Relaxed point defects in BiTaO4 (Pnna)

Each is one defect in a periodic cell, named by the atoms that it adds and removes. Nearby atoms may have rearranged, and its site needn't be the most stable one. Unless it was free, the lattice is the bulk crystal's, which may come from another functional.

P in place of one O atom (Bi16O63PTa16, charge +3), loosely relaxed in r2SCAN:
96
Lattice="11.3192 0 0 5.6596 0 -9.9692 0 11.8009 0" pbc="T T T"
O 10.563 3.487 -9.878
O 7.716 3.556 -9.888
O 16.217 3.609 -9.944
O 13.311 3.444 -9.847
O 10.815 10.59 -9.656
O 9.034 1.097 -9.484
O 14.684 1.109 -9.453
O 16.57 10.625 -9.446
Bi 12.645 11.747 -8.984
Ta 14.927 2.983 -8.762
Bi 7.151 11.761 -8.787
Ta 9.221 2.882 -8.662
Bi 7.098 5.968 -8.673
Ta 10.515 8.844 -8.747
Ta 16.172 8.84 -8.734
Bi 12.705 5.94 -8.639
O 5.152 6.997 -7.987
O 10.818 7.022 -7.969
O 8.935 4.683 -7.867
O 14.586 4.705 -7.886
O 6.453 9.351 -7.563
O 12.095 9.493 -7.585
O 9.24 9.498 -7.496
O 14.901 9.465 -7.503
O 7.687 2.14 -7.405
O 4.884 2.272 -7.396
O 10.522 2.252 -7.359
O 13.499 2.11 -7.308
O 11.788 4.691 -7.113
O 6.163 4.772 -7.108
O 7.992 7.008 -7.028
O 13.627 7.048 -7.047
Bi 3.767 0.41 -6.512
Bi 9.939 5.838 -6.389
Bi 4.14 6.013 -6.392
Ta 6.448 3.138 -6.303
Ta 7.717 8.773 -6.284
Ta 13.334 8.907 -6.252
Ta 12.14 2.973 -6.219
Bi 9.952 0.215 -6.055
O 7.586 10.798 -5.57
O 13.549 10.705 -5.507
O 11.775 1.224 -5.331
P 6.274 11.619 -5.176
O 5.023 3.339 -4.963
O 7.768 3.648 -5.034
O 10.602 3.676 -4.977
O 13.398 3.661 -4.982
O 3.617 8.196 -5.045
O 12.089 8.263 -4.985
O 9.253 8.37 -5.034
O 6.472 8.201 -4.94
O 5.124 10.599 -4.792
O 3.314 1.186 -4.587
O 8.958 1.229 -4.469
O 10.801 10.741 -4.495
Ta 4.89 8.846 -3.775
Bi 12.729 11.759 -3.832
Ta 3.583 2.965 -3.715
Ta 9.316 3.073 -3.726
Ta 10.535 8.923 -3.741
Bi 7.069 5.913 -3.601
Bi 12.71 5.905 -3.636
O 3.378 4.816 -3.046
O 10.84 7.111 -2.953
Bi 7.563 0.249 -2.9
O 8.972 4.812 -2.93
O 5.201 7.127 -2.893
O 7.63 2.438 -2.572
O 2.03 2.341 -2.538
O 9.279 9.538 -2.458
O 3.64 9.571 -2.53
O 6.449 9.637 -2.517
O 12.125 9.562 -2.54
O 4.781 2.376 -2.368
O 10.502 2.357 -2.408
O 2.378 7.097 -2.147
O 8.023 7.098 -2.113
O 6.166 4.8 -1.972
O 11.862 4.792 -1.999
Bi 4.179 5.994 -1.4
Bi 9.912 6.05 -1.366
Ta 2.036 8.852 -1.27
Ta 7.688 8.853 -1.267
Ta 0.789 2.975 -1.234
Ta 6.323 3.022 -1.209
Bi 4.152 11.748 -1.202
Bi 10.073 0 -1.019
O 6.273 0.993 -0.783
O 0.568 1.179 -0.371
O 2.351 10.611 -0.436
O 8.091 10.567 -0.361
O 9.307 8.148 -0.098
O 3.623 8.153 -0.087
O 0.786 8.131 -0.047
O 6.447 8.156 -0.007

P in place of one O atom (Bi16O63PTa16, atomic moments summing to 0.6 μB), loosely relaxed in r2SCAN:
96
Lattice="11.3192 0 0 5.6596 0 -9.9692 0 11.8009 0" pbc="T T T"
O 7.636 3.635 -9.86
O 13.303 3.641 -9.882
O 14.756 8.241 -9.788
O 8.94 1.179 -9.535
O 14.606 1.168 -9.52
O 16.461 10.599 -9.493
O 10.825 10.687 -9.532
Bi 7.066 11.724 -8.883
Ta 10.567 8.861 -8.796
Bi 12.725 11.789 -8.841
Ta 9.264 2.956 -8.719
Ta 14.9 2.951 -8.696
Bi 12.776 5.912 -8.61
Ta 16.077 8.84 -8.566
Bi 7.047 5.753 -8.449
O 10.844 7.068 -7.971
O 14.633 4.772 -7.902
O 8.997 4.724 -7.844
O 5.118 7.112 -7.686
O 6.495 9.46 -7.603
O 4.869 2.35 -7.459
O 7.691 2.321 -7.46
O 10.539 2.295 -7.475
O 13.363 2.305 -7.47
O 9.316 9.516 -7.472
O 12.132 9.497 -7.55
O 14.906 9.682 -7.312
O 8.081 7.057 -7.055
O 11.84 4.761 -7.04
O 13.657 7.101 -7.038
O 6.072 4.766 -6.822
Bi 9.97 5.933 -6.369
Bi 4.153 5.874 -6.254
Ta 7.78 8.86 -6.33
Ta 6.424 2.908 -6.177
Ta 12.071 2.953 -6.219
Ta 13.333 8.877 -6.215
Bi 4.131 0.027 -6.067
Bi 9.88 0.018 -6.111
O 7.984 10.655 -5.477
O 6.089 1.133 -5.418
O 11.771 1.149 -5.439
O 13.59 10.644 -5.326
O 6.487 8.176 -5.063
O 4.807 3.5 -4.965
O 10.49 3.592 -5.046
O 3.631 8.214 -5.034
O 9.258 8.235 -4.997
O 12.074 8.175 -4.987
O 13.312 3.542 -4.899
O 7.65 3.565 -4.882
O 5.217 10.61 -4.68
O 10.775 10.635 -4.554
O 8.946 1.143 -4.542
O 3.266 1.092 -4.406
Ta 5.025 8.798 -3.9
Bi 7.058 11.766 -3.898
Bi 12.629 0.033 -3.818
Ta 3.576 2.918 -3.675
Ta 9.271 2.946 -3.715
Ta 10.548 8.823 -3.75
Bi 7.196 5.863 -3.618
Bi 12.717 5.875 -3.629
O 9.014 4.722 -2.954
O 10.824 7.005 -3.008
O 5.279 7.051 -3.002
O 3.291 4.716 -2.901
O 6.593 9.505 -2.664
O 12.216 9.52 -2.652
O 7.718 2.307 -2.457
O 10.554 2.28 -2.471
O 3.866 9.622 -2.531
O 2.036 2.277 -2.409
O 4.86 2.279 -2.405
O 2.593 7.18 -2.399
O 9.415 9.452 -2.337
O 6.159 4.745 -2.088
O 8.049 7.075 -2.051
O 11.821 4.735 -2.037
Bi 4.286 5.939 -1.458
Ta 2.333 8.977 -1.543
Bi 9.995 5.884 -1.283
Ta 7.731 8.844 -1.291
Ta 0.749 2.94 -1.191
Ta 6.445 2.975 -1.227
Bi 4.288 0.122 -1.131
Bi 9.879 11.768 -1.081
O 2.326 10.689 -0.557
O 7.963 10.679 -0.477
O 0.429 1.162 -0.364
O 6.129 1.2 -0.38
P 0.604 7.709 -0.3
O 6.373 8.231 -0.084
O 3.6 8.272 -0.081
O 4.822 3.64 -0.039
O 10.476 3.633 -0.031

P in place of one O atom (Bi16O63PTa16, charge +2, atomic moments summing to 0.7 μB), loosely relaxed in r2SCAN:
96
Lattice="11.3192 0 0 5.6596 0 -9.9692 0 11.8009 0" pbc="T T T"
O 16.234 3.617 -9.953
O 10.571 3.486 -9.867
O 7.731 3.58 -9.924
O 13.357 3.557 -9.947
O 12.13 8.158 -9.912
O 10.834 10.602 -9.627
O 9.035 1.106 -9.489
O 14.672 1.155 -9.535
O 16.538 10.634 -9.439
Bi 12.703 11.788 -8.926
Ta 14.911 2.994 -8.774
Bi 7.131 11.758 -8.795
Ta 9.198 2.891 -8.664
Bi 7.097 5.979 -8.664
Ta 16.185 8.845 -8.73
Ta 10.531 8.859 -8.731
Bi 12.707 5.942 -8.636
O 8.931 4.701 -7.873
O 14.61 4.751 -7.928
O 5.183 7.015 -7.947
O 10.818 7.047 -7.934
O 6.465 9.366 -7.571
O 7.63 2.151 -7.467
O 13.343 2.297 -7.515
O 9.253 9.519 -7.474
O 12.105 9.515 -7.536
O 14.926 9.477 -7.474
O 4.819 2.264 -7.395
O 10.444 2.272 -7.322
O 11.765 4.734 -7.092
O 6.16 4.755 -7.118
O 7.991 7.031 -7.027
O 13.644 7.048 -7.044
Bi 3.851 0.222 -6.587
Bi 9.929 5.849 -6.378
Bi 4.153 6.003 -6.383
Ta 12.119 2.98 -6.252
Ta 6.415 3.115 -6.306
Ta 7.722 8.798 -6.278
Ta 13.342 8.878 -6.226
Bi 9.948 0.187 -6.043
O 7.553 10.829 -5.611
O 11.814 1.189 -5.399
O 13.638 10.625 -5.424
P 6.261 11.682 -5.198
O 7.754 3.605 -5.058
O 4.998 3.39 -4.978
O 13.386 3.639 -5.006
O 10.578 3.682 -4.974
O 3.642 8.165 -5.039
O 12.086 8.23 -4.973
O 9.242 8.411 -5.009
O 6.477 8.211 -4.942
O 3.328 1.177 -4.663
O 5.187 10.634 -4.636
O 8.974 1.202 -4.452
O 10.822 10.732 -4.484
Bi 12.77 11.779 -3.856
Ta 4.906 8.856 -3.763
Ta 3.572 2.919 -3.749
Ta 9.301 3.048 -3.737
Ta 10.55 8.916 -3.718
Bi 7.062 5.931 -3.597
Bi 12.712 5.884 -3.647
O 3.35 4.788 -3.056
O 10.826 7.088 -2.961
O 8.951 4.793 -2.934
O 5.193 7.107 -2.903
Bi 7.512 0.267 -2.847
O 2.016 2.316 -2.56
O 7.609 2.442 -2.586
O 3.648 9.544 -2.509
O 6.469 9.54 -2.469
O 12.143 9.544 -2.54
O 10.496 2.348 -2.412
O 4.776 2.363 -2.39
O 9.319 9.508 -2.401
O 2.363 7.081 -2.137
O 8.015 7.073 -2.078
O 6.124 4.796 -2.011
O 11.847 4.775 -2.027
Bi 4.164 5.957 -1.424
Bi 9.914 5.994 -1.376
Ta 2.057 8.851 -1.265
Ta 0.783 2.962 -1.237
Ta 6.325 3.038 -1.208
Ta 7.714 8.837 -1.217
Bi 4.185 11.756 -1.176
Bi 10.057 11.79 -1.084
O 6.278 1.037 -0.732
O 0.573 1.188 -0.373
O 2.353 10.619 -0.444
O 8.098 10.569 -0.334
O 3.632 8.164 -0.064
O 0.794 8.148 -0.034
O 9.31 8.102 -0.048

V in place of one Bi atom (Bi15O64Ta16V, charge +2), loosely relaxed in r2SCAN:
96
Lattice="11.3192 0 0 5.6596 0 -9.9692 0 11.8009 0" pbc="T T T"
O 14.883 8.075 -9.96
O 12.084 8.203 -9.953
O 7.609 3.582 -9.943
O 13.263 3.568 -9.903
O 9.296 8.189 -9.909
O 6.538 8.257 -9.809
O 16.632 10.596 -9.63
O 8.694 1.058 -9.494
O 14.6 1.115 -9.468
O 10.772 10.65 -9.457
V 7.1 11.789 -9.34
Ta 16.135 8.829 -8.868
Bi 12.709 11.755 -8.79
Ta 9.178 2.936 -8.718
Ta 14.898 2.947 -8.718
Bi 12.765 5.907 -8.602
Bi 7.088 5.955 -8.558
Ta 10.612 8.831 -8.64
O 9.03 4.774 -8.011
O 14.669 4.798 -7.976
O 10.892 7.055 -7.85
O 5.291 7.222 -7.825
O 6.881 11.47 -7.761
O 10.524 2.293 -7.561
O 12.187 9.522 -7.553
O 13.358 2.318 -7.476
O 4.846 2.395 -7.433
O 7.722 2.469 -7.413
O 15.112 9.551 -7.442
O 9.332 9.418 -7.305
O 13.717 7.114 -7.101
O 11.834 4.731 -7.036
O 6.147 4.823 -6.992
O 8.043 7.071 -7.003
Bi 9.977 5.751 -6.362
Bi 4.265 5.943 -6.377
Bi 4.324 0.012 -6.188
Ta 12.067 2.908 -6.232
Ta 6.394 2.981 -6.202
Ta 13.42 8.865 -6.212
Bi 9.784 11.741 -6.126
Ta 8.062 8.684 -5.902
O 11.723 1.116 -5.48
O 13.686 10.679 -5.507
O 6.088 1.217 -5.364
O 7.985 10.556 -5.335
O 10.419 3.559 -5.093
O 4.791 3.67 -4.991
O 3.612 8.216 -4.998
O 6.436 8.247 -5.022
O 12.138 8.257 -4.965
O 7.6 3.634 -4.852
O 13.246 3.559 -4.883
O 9.321 8.015 -4.767
O 8.881 1.136 -4.58
O 3.266 1.173 -4.636
O 5.145 10.648 -4.549
O 10.776 10.596 -4.545
Bi 12.753 0.048 -3.951
Bi 7.003 0.023 -3.851
Ta 3.592 2.898 -3.749
Ta 9.226 2.889 -3.745
Ta 4.901 8.83 -3.746
Bi 7.087 5.803 -3.63
Bi 12.771 5.831 -3.615
Ta 10.742 8.901 -3.544
O 5.169 7.029 -2.96
O 3.265 4.673 -2.867
O 8.969 4.709 -2.939
O 10.928 7.041 -2.866
O 2.012 2.199 -2.482
O 4.856 2.179 -2.514
O 10.519 2.223 -2.514
O 7.688 2.254 -2.48
O 6.478 9.502 -2.548
O 3.672 9.46 -2.385
O 9.356 9.453 -2.354
O 12.199 9.495 -2.441
O 6.121 4.673 -2.091
O 11.774 4.675 -2.121
O 2.329 6.981 -1.984
O 7.997 7.019 -2.048
Bi 4.304 5.786 -1.372
Bi 9.901 5.826 -1.396
Ta 0.739 2.935 -1.273
Ta 7.676 8.801 -1.286
Ta 6.402 2.896 -1.228
Ta 2.198 8.72 -1.18
Bi 4.257 0.023 -1.074
Bi 9.815 11.766 -1.08
O 6.093 1.097 -0.414
O 8.022 10.567 -0.36
O 0.434 1.141 -0.313
O 2.291 10.598 -0.346
O 4.729 3.509 -0.152
O 10.431 3.541 -0.119

V in place of one Bi atom (Bi15O64Ta16V, atomic moments summing to 1.8 μB), loosely relaxed in r2SCAN:
96
Lattice="11.3192 0 0 5.6596 0 -9.9692 0 11.8009 0" pbc="T T T"
O 10.482 3.548 -9.959
O 6.525 8.237 -9.864
O 12.185 8.212 -9.858
O 8.92 1.152 -9.627
O 14.608 1.17 -9.564
O 10.844 10.65 -9.479
O 5.358 10.784 -9.343
V 7.16 0.246 -9.218
Bi 12.742 0.051 -8.833
Ta 9.199 2.897 -8.745
Ta 14.882 2.961 -8.745
Ta 10.559 8.843 -8.685
Ta 4.964 8.921 -8.696
Bi 7.053 5.92 -8.583
Bi 12.702 5.922 -8.583
O 14.583 4.742 -7.922
O 10.788 7.009 -7.921
O 5.167 7.051 -7.936
O 8.851 4.628 -7.838
O 7.481 1.951 -7.707
O 13.243 2.289 -7.601
O 10.401 2.248 -7.422
O 4.729 2.266 -7.412
O 9.293 9.429 -7.393
O 12.102 9.465 -7.432
O 14.948 9.475 -7.446
O 6.43 9.407 -7.35
O 6.077 4.658 -7.144
O 11.732 4.707 -7.094
O 7.97 6.994 -6.959
O 13.643 7.028 -6.987
Bi 9.859 5.825 -6.351
Bi 4.241 5.88 -6.397
Ta 6.415 2.869 -6.328
Ta 12.06 2.943 -6.254
Ta 7.747 8.825 -6.163
Ta 13.407 8.856 -6.205
Bi 4.293 11.797 -6.118
Bi 9.88 11.793 -6.109
O 11.792 1.139 -5.458
O 6.136 1.135 -5.404
O 13.703 10.648 -5.413
O 8.04 10.611 -5.349
O 7.751 3.504 -5.156
O 4.909 3.552 -5.033
O 10.523 3.59 -5.014
O 13.368 3.582 -5.048
O 9.349 8.147 -4.977
O 3.683 8.202 -4.986
O 6.538 8.179 -4.794
O 12.202 8.224 -4.849
O 3.318 1.166 -4.574
O 10.87 10.643 -4.563
O 8.982 1.131 -4.521
O 5.209 10.641 -4.525
Bi 12.751 0.027 -3.897
Bi 7.091 0.006 -3.837
Ta 3.602 2.972 -3.784
Ta 9.232 2.958 -3.755
Ta 4.906 8.875 -3.703
Ta 10.554 8.889 -3.719
Bi 7.007 5.962 -3.574
Bi 12.714 6.012 -3.623
O 3.303 4.791 -3
O 8.941 4.777 -2.99
O 10.856 7.105 -2.87
O 5.169 7.096 -2.831
O 1.977 2.356 -2.586
O 7.608 2.374 -2.602
O 4.8 2.32 -2.453
O 10.47 2.325 -2.457
O 9.266 9.534 -2.48
O 3.626 9.55 -2.433
O 6.444 9.554 -2.419
O 12.098 9.568 -2.427
O 11.773 4.798 -2.078
O 6.079 4.776 -2.007
O 2.327 7.112 -2.045
O 7.994 7.079 -2.037
Bi 4.169 5.896 -1.369
Bi 9.862 5.921 -1.39
Ta 0.753 3.026 -1.306
Ta 6.389 2.965 -1.262
Ta 2.073 8.921 -1.198
Ta 7.741 8.883 -1.198
Bi 4.28 11.755 -1.115
Bi 9.983 11.75 -1.019
O 6.149 1.146 -0.459
O 0.515 1.205 -0.458
O 8.069 10.647 -0.365
O 2.332 10.698 -0.317
O 9.399 8.284 -0.067
O 2.007 3.635 -0.006
O 7.668 3.611 -0.012
O 10.504 3.588 -0.029
O 3.671 8.234 -0.037

V in place of one Bi atom (Bi15O64Ta16V, charge -2, atomic moments summing to 3.4 μB), loosely relaxed in r2SCAN:
96
Lattice="11.3192 0 0 5.6596 0 -9.9692 0 11.8009 0" pbc="T T T"
O 6.477 8.177 -9.967
O 7.658 3.606 -9.936
O 13.322 3.609 -9.916
O 12.16 8.194 -9.947
O 10.853 10.63 -9.59
O 8.898 1.116 -9.46
O 14.614 1.161 -9.519
O 16.585 10.69 -9.506
V 7.109 11.787 -9.223
Bi 12.706 11.783 -8.857
Ta 10.56 8.854 -8.759
Ta 9.21 2.866 -8.733
Ta 14.906 2.953 -8.701
Ta 4.96 8.901 -8.738
Bi 7.088 5.878 -8.576
Bi 12.735 5.906 -8.598
O 8.96 4.738 -7.927
O 14.624 4.75 -7.906
O 5.193 7.07 -7.924
O 10.868 7.06 -7.925
O 10.505 2.297 -7.451
O 13.328 2.309 -7.502
O 6.495 9.477 -7.501
O 12.154 9.509 -7.545
O 14.989 9.516 -7.461
O 4.833 2.318 -7.411
O 7.672 2.349 -7.439
O 9.333 9.457 -7.446
O 11.798 4.742 -7.057
O 13.681 7.069 -7.064
O 6.127 4.745 -7.018
O 8.033 7.051 -7.047
Bi 4.267 5.924 -6.375
Bi 9.891 5.894 -6.391
Ta 13.407 8.868 -6.266
Ta 6.409 2.933 -6.179
Ta 12.051 2.944 -6.234
Ta 7.74 8.876 -6.22
Bi 4.319 0.011 -6.114
Bi 9.788 0.001 -6.101
O 11.779 1.153 -5.434
O 8.005 10.618 -5.398
O 13.695 10.656 -5.446
O 6.119 1.175 -5.318
O 4.811 3.635 -5.002
O 10.48 3.611 -5.019
O 6.489 8.134 -4.96
O 3.655 8.189 -5.042
O 9.318 8.175 -5.005
O 12.155 8.233 -4.976
O 13.305 3.59 -4.947
O 7.627 3.655 -4.89
O 3.319 1.142 -4.551
O 8.95 1.215 -4.576
O 5.222 10.586 -4.603
O 10.826 10.653 -4.574
Bi 12.73 11.8 -3.903
Ta 4.923 8.809 -3.768
Ta 10.573 8.861 -3.757
Ta 3.568 2.948 -3.739
Ta 9.228 2.941 -3.738
Bi 7.095 5.885 -3.602
Bi 12.736 5.895 -3.613
Bi 6.952 11.773 -3.641
O 3.28 4.736 -2.919
O 8.967 4.753 -2.9
O 5.185 7.034 -2.925
O 10.869 7.066 -2.928
O 6.524 9.466 -2.561
O 1.991 2.3 -2.534
O 7.643 2.288 -2.499
O 10.479 2.31 -2.456
O 3.686 9.481 -2.485
O 9.34 9.482 -2.453
O 12.155 9.515 -2.548
O 4.815 2.326 -2.447
O 11.782 4.749 -2.069
O 2.377 7.041 -2.081
O 6.133 4.748 -2.043
O 8.034 7.047 -2.038
Bi 4.221 5.896 -1.369
Bi 9.932 5.912 -1.371
Ta 2.082 8.868 -1.257
Bi 4.28 0.014 -1.221
Ta 0.749 2.939 -1.237
Ta 6.396 2.968 -1.21
Ta 7.768 8.845 -1.243
Bi 9.934 0.018 -1.085
O 8.003 10.665 -0.454
O 0.448 1.196 -0.44
O 6.099 1.186 -0.388
O 2.404 10.553 -0.43
O 3.671 8.146 -0.054
O 4.812 3.589 -0.036
O 10.485 3.612 -0.023
O 9.333 8.244 -0.035

V in place of one Bi atom (Bi15O64Ta16V, charge -4, atomic moments summing to 1.9 μB), loosely relaxed in r2SCAN:
96
Lattice="11.3192 0 0 5.6596 0 -9.9692 0 11.8009 0" pbc="T T T"
O 10.476 3.553 -9.95
O 7.633 3.596 -9.873
O 13.36 3.627 -9.921
O 16.138 3.63 -9.92
O 12.19 8.174 -9.936
O 10.875 10.624 -9.684
O 14.633 1.14 -9.475
O 16.524 10.655 -9.474
V 7.091 0.032 -9.159
O 8.745 1.102 -9.2
Ta 16.261 8.799 -8.775
Ta 10.569 8.912 -8.818
Bi 12.696 11.793 -8.849
Ta 9.183 2.855 -8.674
Ta 14.877 2.957 -8.647
Bi 7.069 5.817 -8.56
Bi 12.711 5.944 -8.576
O 5.124 7 -7.955
O 10.841 7.062 -7.979
O 8.96 4.766 -7.915
O 14.612 4.714 -7.829
O 12.096 9.515 -7.553
O 13.269 2.331 -7.539
O 9.28 9.406 -7.533
O 14.907 9.383 -7.543
O 4.851 2.301 -7.386
O 10.475 2.303 -7.375
O 6.378 9.385 -7.442
O 7.671 2.517 -7.318
O 11.768 4.746 -7.054
O 8.022 7.045 -7.073
O 13.62 7.019 -7
O 6.111 4.791 -6.942
Bi 5.168 11.754 -6.833
Bi 9.899 5.944 -6.4
Bi 4.213 5.941 -6.317
Ta 13.391 8.926 -6.26
Ta 12.025 2.952 -6.21
Ta 7.737 8.859 -6.212
Bi 9.807 0.007 -6.1
Ta 6.392 2.999 -6.059
O 8.031 10.612 -5.536
O 11.826 1.165 -5.423
O 13.55 10.579 -5.396
O 6.139 1.244 -5.237
O 3.632 8.198 -5.056
O 13.337 3.585 -4.973
O 4.793 3.709 -4.964
O 9.289 8.176 -5.007
O 12.098 8.172 -4.995
O 10.521 3.644 -4.937
O 6.491 8.077 -4.941
O 7.626 3.702 -4.794
O 5.357 10.521 -4.723
O 9.042 1.275 -4.61
O 10.767 10.642 -4.564
O 3.308 1.137 -4.344
Bi 12.802 0.027 -3.897
Ta 4.908 8.88 -3.831
Ta 10.596 8.865 -3.779
Ta 3.538 2.914 -3.74
Ta 9.219 2.939 -3.701
Bi 7.059 5.917 -3.606
Bi 12.692 5.883 -3.604
Bi 6.819 11.743 -3.523
O 3.235 4.763 -2.915
O 8.958 4.764 -2.872
O 5.157 7.068 -2.941
O 10.829 7.058 -2.913
O 12.149 9.493 -2.557
O 7.618 2.285 -2.477
O 1.943 2.413 -2.488
O 6.503 9.441 -2.548
O 3.665 9.598 -2.524
O 10.439 2.319 -2.367
O 4.809 2.374 -2.401
O 9.337 9.472 -2.445
O 2.349 7.071 -2.119
O 8.01 7.058 -2.059
O 6.123 4.781 -2.013
O 11.77 4.775 -1.993
Bi 4.48 0.083 -1.526
Bi 4.178 5.947 -1.401
Bi 9.899 5.923 -1.35
Ta 7.77 8.846 -1.264
Ta 0.703 2.961 -1.184
Ta 6.39 3.02 -1.177
Ta 2.089 8.902 -1.245
Bi 9.927 -0.001 -1.073
O 8.002 10.671 -0.459
O 0.447 1.18 -0.383
O 6.112 1.217 -0.364
O 2.19 10.489 -0.269
O 3.704 8.169 -0.154
O 9.323 8.179 -0.087
O 0.801 8.12 -0.018

V in place of one Bi atom (Bi15O64Ta16V, charge -3, atomic moments summing to 2.6 μB), loosely relaxed in r2SCAN:
96
Lattice="11.3192 0 0 5.6596 0 -9.9692 0 11.8009 0" pbc="T T T"
O 7.663 3.589 -9.93
O 13.345 3.615 -9.919
O 10.878 10.606 -9.696
O 14.615 1.161 -9.513
O 16.542 10.689 -9.508
O 8.81 1.096 -9.274
V 7.094 11.781 -9.189
Bi 12.675 11.763 -8.885
Ta 10.562 8.878 -8.824
Ta 9.196 2.83 -8.721
Ta 14.912 2.944 -8.678
Ta 4.979 8.897 -8.748
Bi 7.081 5.849 -8.552
Bi 12.742 5.92 -8.604
O 10.88 7.066 -7.97
O 8.958 4.744 -7.922
O 14.639 4.748 -7.897
O 5.189 7.073 -7.908
O 6.508 9.488 -7.55
O 12.154 9.52 -7.581
O 13.336 2.332 -7.494
O 9.34 9.43 -7.512
O 14.998 9.503 -7.453
O 4.848 2.32 -7.392
O 10.516 2.328 -7.415
O 7.678 2.422 -7.354
O 8.048 7.066 -7.079
O 13.682 7.083 -7.079
O 6.129 4.763 -6.956
O 11.816 4.763 -7.05
Bi 4.265 5.921 -6.362
Bi 9.901 5.932 -6.42
Ta 13.404 8.883 -6.294
Ta 12.043 2.95 -6.225
Ta 7.742 8.899 -6.239
Bi 4.348 0.018 -6.095
Ta 6.394 2.924 -6.113
Bi 9.792 11.797 -6.137
O 8.043 10.627 -5.508
O 13.687 10.66 -5.45
O 11.82 1.168 -5.422
O 6.091 1.197 -5.231
O 4.788 3.666 -4.986
O 10.509 3.65 -4.974
O 6.463 8.135 -5.006
O 3.623 8.191 -5.025
O 9.309 8.194 -5.02
O 12.135 8.227 -5.022
O 13.323 3.602 -4.947
O 7.603 3.678 -4.813
O 9.031 1.274 -4.648
O 5.238 10.562 -4.617
O 10.822 10.661 -4.58
O 3.339 1.119 -4.503
Bi 12.729 11.79 -3.883
Ta 4.921 8.787 -3.783
Ta 10.586 8.864 -3.775
Ta 9.231 2.923 -3.743
Ta 3.544 2.955 -3.729
Bi 7.125 5.854 -3.604
Bi 12.731 5.883 -3.62
Bi 6.855 11.748 -3.45
O 10.866 7.055 -2.958
O 3.273 4.73 -2.902
O 8.968 4.747 -2.871
O 5.179 7.027 -2.933
O 6.547 9.425 -2.587
O 12.181 9.498 -2.594
O 7.629 2.249 -2.48
O 1.962 2.319 -2.547
O 3.705 9.519 -2.484
O 4.799 2.34 -2.434
O 10.458 2.304 -2.422
O 9.369 9.461 -2.445
O 11.783 4.742 -2.063
O 2.374 7.019 -2.094
O 6.142 4.747 -2.049
O 8.05 7.036 -2.044
Bi 4.428 0.037 -1.487
Bi 4.2 5.92 -1.364
Bi 9.954 5.919 -1.372
Ta 7.789 8.825 -1.255
Ta 0.74 2.929 -1.219
Ta 6.396 2.994 -1.188
Ta 2.08 8.88 -1.243
Bi 9.936 0.035 -1.091
O 7.978 10.684 -0.514
O 0.462 1.183 -0.429
O 6.072 1.214 -0.364
O 2.263 10.464 -0.324
O 3.684 8.11 -0.111
O 4.821 3.583 -0.019
O 10.497 3.62 0
O 0.771 8.117 -0.045
O 6.511 8.164 -0.003
O 9.31 8.244 -0.019

V in place of one Bi atom (Bi15O64Ta16V, charge -1, atomic moments summing to 2.7 μB), loosely relaxed in r2SCAN:
96
Lattice="11.3192 0 0 5.6596 0 -9.9692 0 11.8009 0" pbc="T T T"
O 13.332 3.601 -9.96
O 6.517 8.199 -9.894
O 12.182 8.205 -9.879
O 8.912 1.113 -9.503
O 14.628 1.166 -9.522
O 10.855 10.638 -9.51
O 16.604 10.705 -9.453
V 7.112 0.034 -9.169
Bi 12.749 0.013 -8.846
Ta 9.196 2.903 -8.722
Ta 14.894 2.97 -8.713
Ta 10.561 8.841 -8.716
Ta 16.257 8.908 -8.729
Bi 7.048 5.91 -8.592
Bi 12.706 5.913 -8.591
O 8.93 4.725 -7.919
O 14.589 4.756 -7.906
O 10.827 7.044 -7.896
O 5.165 7.062 -7.928
O 13.276 2.305 -7.552
O 7.603 2.3 -7.53
O 12.109 9.5 -7.467
O 14.943 9.507 -7.479
O 4.772 2.32 -7.383
O 10.446 2.281 -7.42
O 6.444 9.447 -7.415
O 9.296 9.467 -7.435
O 6.098 4.745 -7.052
O 11.761 4.735 -7.055
O 7.992 7.037 -7.022
O 13.652 7.06 -7.039
Bi 4.232 5.925 -6.369
Bi 9.861 5.866 -6.361
Ta 6.402 2.959 -6.228
Ta 12.056 2.951 -6.236
Ta 7.743 8.847 -6.203
Ta 13.4 8.867 -6.23
Bi 4.302 0.01 -6.109
Bi 9.878 0.006 -6.108
O 11.786 1.148 -5.441
O 6.132 1.173 -5.378
O 8.04 10.63 -5.376
O 13.707 10.655 -5.436
O 3.699 8.21 -5.053
O 4.849 3.628 -4.979
O 7.678 3.625 -4.983
O 10.498 3.591 -4.999
O 13.333 3.586 -4.988
O 9.351 8.16 -5.027
O 6.538 8.178 -4.865
O 12.191 8.224 -4.9
O 3.31 1.163 -4.579
O 8.948 1.164 -4.557
O 10.856 10.643 -4.569
O 5.219 10.641 -4.547
Bi 12.751 0.015 -3.911
Bi 7.091 0.014 -3.833
Ta 3.58 2.95 -3.742
Ta 9.221 2.964 -3.73
Ta 4.916 8.854 -3.737
Ta 10.559 8.87 -3.742
Bi 7.04 5.917 -3.585
Bi 12.705 5.917 -3.603
O 3.265 4.738 -2.924
O 8.943 4.757 -2.921
O 5.163 7.055 -2.9
O 10.843 7.072 -2.907
O 1.971 2.295 -2.562
O 7.618 2.315 -2.557
O 3.626 9.481 -2.491
O 6.448 9.513 -2.462
O 9.266 9.502 -2.504
O 12.096 9.521 -2.477
O 4.806 2.291 -2.448
O 10.452 2.31 -2.442
O 11.751 4.754 -2.068
O 2.342 7.052 -2.056
O 6.096 4.745 -2.035
O 7.995 7.06 -2.032
Bi 4.196 5.891 -1.37
Bi 9.892 5.913 -1.368
Ta 0.748 2.951 -1.248
Ta 6.389 2.951 -1.232
Ta 2.07 8.877 -1.239
Ta 7.745 8.871 -1.225
Bi 9.968 0.014 -1.063
Bi 4.235 11.79 -1.087
O 6.139 1.147 -0.423
O 0.454 1.212 -0.431
O 2.392 10.61 -0.43
O 8.045 10.648 -0.402
O 9.369 8.25 -0.075
O 4.824 3.547 -0.014
O 2.024 3.619 -0.007
O 10.502 3.619 -0.001
O 3.681 8.185 -0.049
